Relaxed point defects in HgBeTe2 (I-42d)

Each is one defect in a periodic cell, named by the atoms that it adds and removes. Nearby atoms may have rearranged, and its site needn't be the most stable one. Unless it was free, the lattice is the bulk crystal's, which may come from another functional.

One Te vacancy (Be12Hg12Te23, charge +2), relaxed in r2SCAN+rVV10:
47
Lattice="3.0634 -9.1902 -5.9018 3.0634 9.1902 -5.9018 9.1902 -3.0634 5.9018" pbc="T T T"
Hg 6.154 -3.117 -8.916
Be 9.458 -0.398 -8.481
Hg 5.787 3.335 -8.499
Te 4.542 -4.895 -7.378
Te 4.598 1.15 -7.381
Te 7.626 -1.296 -7.339
Be 6.414 -5.749 -6.262
Hg 3.083 -2.98 -5.882
Be 6.153 -0.004 -5.885
Be 12.24 0.009 -5.879
Be 6.119 6.12 -5.889
Hg 9.237 -3.132 -5.832
Hg 9.187 3.044 -5.805
Te 4.932 4.568 -4.453
Te 7.309 -4.656 -4.377
Te 13.427 -4.656 -4.383
Te 4.912 -1.501 -4.418
Te 11.047 -1.522 -4.425
Te 7.352 1.505 -4.416
Hg 9.257 -6.159 -2.973
Be 12.223 -3.066 -2.976
Be 6.104 -3.047 -2.989
Hg 3.054 0.061 -2.999
Be 6.161 3.06 -2.977
Hg 9.208 -0.002 -2.92
Te 10.713 -10.341 -1.49
Te 7.665 -7.947 -1.457
Te 10.707 -4.276 -1.494
Te 7.638 -1.857 -1.502
Te 1.575 -1.829 -1.506
Te 4.64 1.837 -1.503
Te 10.749 1.852 -1.485
Te 7.68 4.286 -1.497
Te 4.639 -4.269 -1.445
Hg 11.902 5.863 -0.337
Be 9.166 -3.067 -0.04
Hg 6.198 0.001 0.013
Hg 12.245 -0.013 0.002
Be 9.192 3.039 -0.032
Te 10.384 -7.596 1.433
Te 4.236 -1.462 1.429
Te 10.388 -1.541 1.437
Te 7.961 -4.559 1.468
Te 8 1.524 1.458
Be 9.171 -6.092 2.93
Hg 6.1 -3.026 2.909
Be 9.214 -0.019 2.904

One Te vacancy (Be12Hg12Te23), relaxed in r2SCAN+rVV10:
47
Lattice="3.0634 -9.1902 -5.9018 3.0634 9.1902 -5.9018 9.1902 -3.0634 5.9018" pbc="T T T"
Hg 6.011 -3.034 -9.031
Be 9.38 -0.387 -8.558
Te 4.517 -4.853 -7.416
Te 7.584 -1.309 -7.352
Te 4.601 1.192 -7.423
Be 6.337 -5.773 -6.253
Be 6.057 6.095 -5.984
Hg 9.233 -3.107 -5.851
Be 6.076 -0.006 -5.901
Hg 3.088 3.023 -5.929
Hg 9.095 3.125 -5.928
Hg 3.678 -8.56 -5.248
Te 13.512 -4.456 -4.562
Te 7.29 -4.649 -4.403
Te 4.859 -1.516 -4.405
Te 11.039 -1.514 -4.418
Te 7.326 1.507 -4.432
Te 4.897 4.591 -4.442
Hg 3.321 -6.578 -3.373
Be 6.032 -3.099 -2.965
Be 12.25 -3.116 -2.976
Be 6.121 3.056 -2.984
Hg 9.21 -6.177 -2.949
Hg 2.932 -0.053 -2.94
Hg 9.174 -0.011 -2.924
Be 12.253 3.127 -2.87
Te 4.444 -4.421 -1.654
Te 7.616 -7.98 -1.462
Te 10.69 -4.291 -1.492
Te 7.581 -1.876 -1.491
Te 4.574 1.826 -1.523
Te 10.72 1.844 -1.463
Te 7.662 4.291 -1.517
Te 10.795 -10.432 -1.382
Te 1.403 -1.666 -1.257
Be 9.223 -9.156 0
Be 9.141 -3.083 -0.032
Hg 6.159 0.034 0.038
Be 9.214 3.118 -0.015
Hg 12.155 -6.11 0.098
Te 4.246 -1.546 1.425
Te 10.36 -1.534 1.436
Te 7.948 -4.619 1.457
Te 8.003 1.562 1.46
Te 10.432 -7.71 1.599
Be 9.132 -0.038 2.944
Hg 6.206 -2.995 2.996

One Te vacancy (Be12Hg12Te23, charge -2), relaxed in r2SCAN+rVV10:
47
Lattice="3.0634 -9.1902 -5.9018 3.0634 9.1902 -5.9018 9.1902 -3.0634 5.9018" pbc="T T T"
Hg 6.011 -2.897 -9.087
Be 9.142 -0.032 -8.533
Te 4.511 -4.753 -7.534
Te 4.666 1.214 -7.536
Te 7.595 -1.365 -7.253
Be 5.989 -6.129 -6.208
Hg 3.139 2.967 -6.013
Hg 4.503 -8.018 -5.909
Be 6.004 -0.031 -5.926
Hg 9.119 -3.251 -5.767
Be 12.327 0.02 -5.761
Te 13.49 -4.389 -4.637
Te 7.303 1.512 -4.47
Te 4.87 4.632 -4.466
Te 7.118 -4.809 -4.423
Te 4.824 -1.573 -4.449
Te 10.967 -1.575 -4.39
Hg 4.553 -7.343 -2.961
Be 5.983 -3.144 -2.953
Be 12.241 -3.142 -2.955
Hg 2.914 -0.112 -2.976
Be 6.124 3.094 -3.036
Hg 9.103 -6.177 -2.892
Hg 9.143 0.008 -2.924
Be 12.236 3.082 -2.936
Te 4.393 -4.366 -1.594
Te 4.567 1.859 -1.637
Te 10.663 -4.317 -1.463
Te 7.549 -1.882 -1.502
Te 7.647 4.312 -1.533
Te 10.688 1.847 -1.447
Te 10.802 -10.387 -1.334
Te 7.66 -7.995 -1.284
Te 1.349 -1.73 -1.313
Be 2.993 -3.031 -0.073
Hg 6.054 -5.975 -0.013
Be 9.118 -3.066 -0.011
Hg 6.04 0.033 -0.02
Be 9.178 3.132 0.01
Hg 12.055 -6.254 0.139
Te 10.34 -1.493 1.432
Te 7.895 1.578 1.426
Te 7.901 -4.527 1.536
Te 4.11 -1.388 1.502
Te 10.468 -7.808 1.768
Be 9.065 0.037 2.934
Hg 6.1 -2.82 3.024

One Te vacancy (Be12Hg12Te23, charge -1, atomic moments summing to 0.6 μB), relaxed in r2SCAN+rVV10:
47
Lattice="3.0634 -9.1902 -5.9018 3.0634 9.1902 -5.9018 9.1902 -3.0634 5.9018" pbc="T T T"
Hg 6.031 -2.914 -9.081
Be 9.171 -0.08 -8.567
Te 4.509 -4.773 -7.51
Te 4.679 1.227 -7.526
Te 7.598 -1.343 -7.262
Be 6.021 -6.087 -6.171
Hg 3.136 2.992 -5.997
Hg 4.302 -7.953 -5.894
Be 6.019 -0.023 -5.912
Hg 9.158 -3.223 -5.771
Be 12.313 0.044 -5.765
Te 13.509 -4.398 -4.635
Te 4.878 4.617 -4.451
Te 7.143 -4.759 -4.425
Te 4.824 -1.567 -4.448
Te 10.979 -1.547 -4.397
Te 7.296 1.51 -4.442
Hg 4.404 -7.409 -3.026
Be 12.264 -3.125 -2.981
Hg 2.926 -0.111 -2.986
Be 6.105 3.078 -3.002
Hg 9.126 -6.145 -2.919
Be 5.981 -3.135 -2.945
Hg 9.138 0.007 -2.903
Be 12.24 3.1 -2.918
Te 4.376 -4.403 -1.63
Te 4.539 1.833 -1.575
Te 10.691 -4.299 -1.478
Te 7.547 -1.885 -1.497
Te 7.643 4.29 -1.512
Te 10.779 -10.384 -1.353
Te 10.698 1.85 -1.45
Te 7.64 -7.968 -1.343
Te 1.368 -1.689 -1.282
Be 2.995 -3.044 -0.073
Hg 6.023 -5.976 -0.007
Be 9.131 -3.064 -0.029
Hg 6.061 0.015 0.005
Be 9.193 3.118 0.02
Hg 12.056 -6.229 0.133
Te 10.358 -1.503 1.424
Te 7.909 1.572 1.441
Te 7.925 -4.55 1.51
Te 4.141 -1.435 1.504
Te 10.478 -7.795 1.757
Be 9.093 0.022 2.921
Hg 6.115 -2.911 3.003

One Te vacancy (Be12Hg12Te23, charge +1, atomic moments summing to 0.5 μB), relaxed in r2SCAN+rVV10:
47
Lattice="3.0634 -9.1902 -5.9018 3.0634 9.1902 -5.9018 9.1902 -3.0634 5.9018" pbc="T T T"
Hg 6.071 -3.087 -9.01
Be 9.412 -0.397 -8.561
Hg 5.806 3.22 -8.638
Te 4.536 -4.895 -7.416
Te 7.61 -1.318 -7.38
Te 4.572 1.119 -7.397
Be 6.383 -5.783 -6.281
Hg 9.242 -3.129 -5.873
Hg 3.082 -2.994 -5.903
Be 6.149 -0.025 -5.907
Hg 3.06 3.027 -5.891
Hg 9.181 3.048 -5.869
Hg 3.327 -8.81 -5.519
Te 13.481 -4.556 -4.514
Te 4.931 4.574 -4.474
Te 7.304 -4.662 -4.417
Te 4.891 -1.495 -4.421
Te 11.047 -1.523 -4.447
Te 7.353 1.496 -4.444
Hg 9.25 -6.172 -3.004
Be 6.093 -3.061 -3.015
Be 12.224 -3.123 -3.02
Be 6.146 3.046 -3.006
Hg 2.953 -0.051 -2.923
Hg 9.204 -0.018 -2.935
Te 10.755 -10.389 -1.451
Te 7.643 -7.966 -1.51
Te 4.606 -4.317 -1.52
Te 10.69 -4.287 -1.515
Te 7.619 -1.861 -1.514
Te 4.606 1.817 -1.549
Te 10.749 1.828 -1.5
Te 7.679 4.279 -1.539
Te 1.446 -1.788 -1.379
Be 3.031 -3.081 -0.076
Be 9.225 3.079 -0.069
Be 9.185 -9.184 -0.041
Be 9.155 -3.073 -0.05
Hg 6.176 0.027 0.01
Te 10.364 -7.59 1.411
Te 10.376 -1.556 1.442
Te 4.243 -1.507 1.399
Te 8.023 1.544 1.42
Te 7.952 -4.577 1.452
Hg 6.156 -3.001 2.944
Be 9.161 -0.029 2.903
Be 9.177 -6.071 2.957

One Te vacancy (Be12Hg12Te23, charge +2), relaxed in HSE06:
47
Lattice="3.0634 -9.1902 -5.9018 3.0634 9.1902 -5.9018 9.1902 -3.0634 5.9018" pbc="T T T"
Hg 6.156 -3.112 -8.913
Be 9.476 -0.427 -8.456
Hg 5.77 3.349 -8.493
Te 4.55 -4.883 -7.398
Te 4.595 1.15 -7.378
Te 7.63 -1.308 -7.323
Be 6.43 -5.719 -6.285
Hg 3.079 -2.983 -5.887
Be 6.157 -0.002 -5.886
Be 12.244 -0.008 -5.87
Be 6.107 6.124 -5.882
Hg 9.235 -3.132 -5.845
Hg 9.186 3.045 -5.808
Te 13.43 -4.655 -4.386
Te 7.325 -4.633 -4.394
Te 4.918 -1.503 -4.422
Te 11.032 -1.533 -4.424
Te 7.353 1.51 -4.415
Te 4.927 4.566 -4.448
Hg 9.256 -6.159 -2.969
Be 12.227 -3.066 -2.98
Be 6.104 -3.049 -2.987
Hg 3.055 0.059 -2.993
Be 6.164 3.066 -2.979
Hg 9.209 0.001 -2.921
Te 10.705 -10.351 -1.496
Te 10.709 -4.268 -1.496
Te 7.644 -1.859 -1.505
Te 1.566 -1.83 -1.503
Te 4.644 1.848 -1.511
Te 10.741 1.851 -1.484
Te 7.675 4.286 -1.495
Te 7.678 -7.963 -1.441
Te 4.627 -4.256 -1.441
Hg 11.885 5.852 -0.349
Be 9.165 -3.07 -0.038
Hg 6.197 0.002 0.009
Hg 12.246 -0.01 -0.002
Be 9.193 3.047 -0.037
Te 10.372 -7.587 1.427
Te 4.251 -1.48 1.444
Te 10.391 -1.538 1.433
Te 7.96 -4.563 1.471
Te 8.011 1.524 1.456
Be 9.165 -6.095 2.936
Hg 6.097 -3.031 2.921
Be 9.213 -0.024 2.907

One Te vacancy (Be12Hg12Te23, charge +1, atomic moments summing to 0.5 μB), relaxed in HSE06:
47
Lattice="3.0634 -9.1902 -5.9018 3.0634 9.1902 -5.9018 9.1902 -3.0634 5.9018" pbc="T T T"
Hg 6.072 -3.081 -9.009
Hg 5.794 3.242 -8.624
Be 9.426 -0.424 -8.537
Te 4.544 -4.881 -7.44
Te 7.609 -1.328 -7.366
Te 4.574 1.125 -7.396
Be 6.399 -5.751 -6.306
Hg 9.239 -3.13 -5.888
Hg 3.077 -2.998 -5.907
Be 6.148 -0.022 -5.908
Hg 9.178 3.047 -5.873
Hg 3.301 -8.827 -5.548
Te 13.479 -4.562 -4.5
Te 11.032 -1.539 -4.453
Te 4.915 4.568 -4.468
Te 7.322 -4.638 -4.437
Te 4.894 -1.505 -4.427
Te 7.35 1.504 -4.447
Hg 9.248 -6.17 -3.002
Be 6.093 -3.068 -3.016
Be 12.227 -3.118 -3.021
Be 6.149 3.055 -3.008
Hg 2.958 -0.052 -2.925
Hg 9.203 -0.016 -2.938
Te 4.611 1.829 -1.558
Te 10.748 -10.375 -1.456
Te 7.655 -7.981 -1.501
Te 4.596 -4.303 -1.515
Te 10.695 -4.282 -1.518
Te 7.621 -1.87 -1.513
Te 10.741 1.837 -1.501
Te 7.675 4.276 -1.53
Te 1.464 -1.799 -1.384
Be 3.026 -3.085 -0.057
Be 9.224 3.083 -0.065
Be 9.186 -9.193 -0.028
Be 9.156 -3.08 -0.049
Hg 6.175 0.027 0.006
Hg 12.244 -0.032 0.007
Te 10.36 -7.585 1.413
Te 10.381 -1.555 1.433
Te 4.262 -1.523 1.416
Te 8.022 1.546 1.427
Te 7.948 -4.585 1.452
Be 9.165 -0.032 2.901
Be 9.176 -6.07 2.961
Hg 6.159 -3.009 2.964

One Te vacancy (Be12Hg12Te23), loosely relaxed in HSE06:
47
Lattice="3.0634 -9.1902 -5.9018 3.0634 9.1902 -5.9018 9.1902 -3.0634 5.9018" pbc="T T T"
Hg 6.009 -3.032 -9.022
Be 9.396 -0.404 -8.529
Te 4.517 -4.849 -7.421
Te 4.6 1.177 -7.416
Te 7.583 -1.319 -7.343
Be 6.356 -5.747 -6.275
Be 6.065 6.085 -5.967
Hg 9.231 -3.107 -5.859
Be 6.08 -0.006 -5.898
Hg 3.088 3.023 -5.939
Hg 9.095 3.116 -5.92
Hg 3.646 -8.57 -5.272
Te 13.502 -4.469 -4.546
Te 7.302 -4.628 -4.417
Te 4.858 -1.52 -4.412
Te 11.027 -1.534 -4.41
Te 7.32 1.514 -4.431
Te 4.884 4.583 -4.44
Hg 3.296 -6.562 -3.349
Be 6.041 -3.09 -2.969
Be 12.249 -3.122 -2.968
Be 6.126 3.066 -2.983
Hg 9.211 -6.173 -2.948
Hg 2.939 -0.049 -2.946
Hg 9.173 -0.009 -2.929
Be 12.243 3.116 -2.875
Te 4.465 -4.408 -1.647
Te 7.631 -7.979 -1.457
Te 10.682 -4.288 -1.488
Te 7.593 -1.876 -1.492
Te 4.584 1.836 -1.529
Te 10.705 1.849 -1.461
Te 7.661 4.289 -1.508
Te 10.783 -10.401 -1.391
Te 1.429 -1.692 -1.273
Be 9.21 -9.168 0.013
Be 9.14 -3.085 -0.026
Hg 6.159 0.033 0.032
Be 9.207 3.116 -0.009
Hg 12.157 -6.108 0.089
Te 4.253 -1.541 1.435
Te 10.368 -1.53 1.426
Te 7.942 -4.625 1.454
Te 7.995 1.554 1.459
Te 10.43 -7.693 1.569
Be 9.139 -0.038 2.937
Hg 6.206 -2.999 3.007

One Te vacancy (Be12Hg12Te23, charge -1, atomic moments summing to 0.7 μB), loosely relaxed in HSE06:
47
Lattice="3.0634 -9.1902 -5.9018 3.0634 9.1902 -5.9018 9.1902 -3.0634 5.9018" pbc="T T T"
Hg 6.032 -2.915 -9.075
Be 9.19 -0.107 -8.558
Te 4.509 -4.79 -7.507
Te 4.671 1.196 -7.505
Te 7.591 -1.33 -7.265
Be 6.046 -6.059 -6.182
Hg 3.139 3.001 -6
Hg 4.26 -7.951 -5.918
Be 6.022 -0.027 -5.896
Hg 9.163 -3.206 -5.786
Be 12.295 0.044 -5.779
Te 13.476 -4.427 -4.614
Te 4.879 4.619 -4.453
Te 7.159 -4.732 -4.432
Te 4.831 -1.579 -4.444
Te 10.993 -1.555 -4.391
Te 7.29 1.52 -4.435
Hg 4.378 -7.413 -3.017
Be 12.256 -3.134 -2.969
Hg 2.931 -0.109 -2.995
Be 6.098 3.083 -2.997
Hg 9.127 -6.149 -2.916
Be 5.992 -3.127 -2.937
Hg 9.144 0.011 -2.911
Be 12.24 3.101 -2.92
Te 4.407 -4.391 -1.614
Te 4.533 1.831 -1.575
Te 10.675 -4.296 -1.47
Te 7.56 -1.873 -1.496
Te 10.7 1.858 -1.454
Te 7.641 4.288 -1.508
Te 10.77 -10.356 -1.373
Te 7.628 -7.964 -1.348
Te 1.402 -1.708 -1.3
Be 3.011 -3.051 -0.066
Hg 6.023 -5.977 0.011
Be 9.125 -3.062 -0.024
Hg 6.061 0.017 0.004
Be 9.184 3.108 0.012
Hg 12.058 -6.23 0.129
Te 10.361 -1.503 1.416
Te 7.908 1.564 1.437
Te 7.925 -4.547 1.516
Te 4.16 -1.448 1.51
Te 10.443 -7.777 1.725
Be 9.101 0.024 2.909
Hg 6.127 -2.926 3.014

One Te vacancy (Be12Hg12Te23, charge -2), relaxed in HSE06:
47
Lattice="3.0634 -9.1902 -5.9018 3.0634 9.1902 -5.9018 9.1902 -3.0634 5.9018" pbc="T T T"
Hg 6.013 -2.894 -9.081
Be 9.154 -0.046 -8.522
Te 4.512 -4.766 -7.536
Te 4.65 1.187 -7.512
Te 7.592 -1.356 -7.248
Be 6.006 -6.113 -6.219
Hg 3.137 2.974 -6.009
Hg 4.484 -7.993 -5.937
Be 6.005 -0.035 -5.912
Hg 9.12 -3.244 -5.777
Be 12.313 0.02 -5.772
Te 13.458 -4.411 -4.623
Te 7.301 1.52 -4.466
Te 4.871 4.635 -4.471
Te 7.125 -4.791 -4.426
Te 4.829 -1.586 -4.443
Te 10.978 -1.583 -4.388
Hg 2.919 -0.112 -2.987
Be 6.117 3.096 -3.035
Hg 4.548 -7.355 -2.941
Hg 9.102 -6.179 -2.89
Be 12.232 -3.15 -2.947
Be 5.993 -3.137 -2.942
Hg 9.145 0.009 -2.929
Be 12.238 3.085 -2.934
Te 4.42 -4.359 -1.579
Te 4.565 1.858 -1.641
Te 10.65 -4.315 -1.456
Te 7.557 -1.871 -1.499
Te 10.69 1.853 -1.453
Te 7.646 4.306 -1.533
Te 10.785 -10.361 -1.355
Te 7.653 -7.99 -1.281
Te 1.382 -1.746 -1.328
Be 3.009 -3.037 -0.07
Hg 6.058 -5.971 0.004
Be 9.113 -3.063 -0.01
Hg 6.035 0.036 -0.02
Be 9.17 3.121 0.003
Hg 12.062 -6.256 0.13
Te 10.34 -1.495 1.427
Te 7.891 1.571 1.425
Te 7.909 -4.524 1.541
Te 4.12 -1.395 1.507
Te 10.44 -7.788 1.738
Be 9.07 0.038 2.924
Hg 6.105 -2.837 3.029
